Relaxed surfaces of InHf3S6 (P-31m)

Miller indices refer to the conventional cell with roughly a = 6.3 Å, c = 7.6 Å. A slab's termination, or an adsorbate's site, needn't be the most stable one. Unless it was free, the lattice is the bulk crystal's, which may come from another functional.

A (0001) slab (12 Hf, 4 In and 24 S atoms), relaxed in r2SCAN:
40
Lattice="6.2555 0 0 0 10.8349 0 0 0 30.682" pbc="T T F"
In 0.001 0 7.922
S 4.175 3.573 9.916
S 1.013 5.417 9.912
S 4.175 7.262 9.916
S 4.194 0 9.957
S 1.04 1.776 9.955
S 1.04 9.059 9.955
Hf 3.127 5.417 11.287
Hf 3.141 1.814 11.435
Hf 6.243 3.622 11.393
Hf 6.243 7.213 11.393
Hf 3.141 9.021 11.435
Hf 6.254 0 11.516
S 2.112 0 12.918
S 5.212 1.836 12.92
S 2.087 3.639 12.854
S 5.186 5.417 12.854
S 2.087 7.196 12.854
S 5.212 8.999 12.92
In 3.131 5.417 15.168
In 6.253 0 15.514
S 4.197 0 17.828
S 1.04 1.778 17.828
S 4.171 3.581 17.762
S 1.016 5.417 17.764
S 4.171 7.254 17.762
S 1.04 9.057 17.828
Hf 6.243 3.604 19.247
Hf 3.13 5.417 19.166
Hf 6.243 7.231 19.247
Hf 3.14 1.795 19.289
Hf 3.14 9.04 19.289
Hf 0 0 19.395
S 2.087 3.642 20.727
S 5.189 5.417 20.725
S 2.087 7.193 20.727
S 2.115 0 20.77
S 5.209 1.844 20.766
S 5.209 8.99 20.766
In 3.127 5.417 22.76

A (0001) slab (6 Hf, 2 In and 12 S atoms), relaxed in r2SCAN with the first 7 atoms held:
20
Lattice="6.2555 0 0 -3.1278 5.4174 0 0 0 28.2383" pbc="T T F"
In 0 0 12.897
S 4.169 0 15.341
S 1.043 1.807 15.341
S -2.085 3.611 15.341
Hf 0 0 16.818
Hf 3.128 1.806 16.818
Hf 0 3.612 16.818
S 4.155 0 7.539
S 1.05 1.819 7.539
S -2.078 3.599 7.539
Hf 0 0 8.929
Hf 3.128 1.806 8.996
Hf 0 3.612 8.996
S 2.072 0 10.466
S -1.036 1.795 10.466
S 2.092 3.623 10.466
S 2.088 0 18.329
S -1.044 1.808 18.329
S 2.084 3.609 18.329
In 0 0 20.309
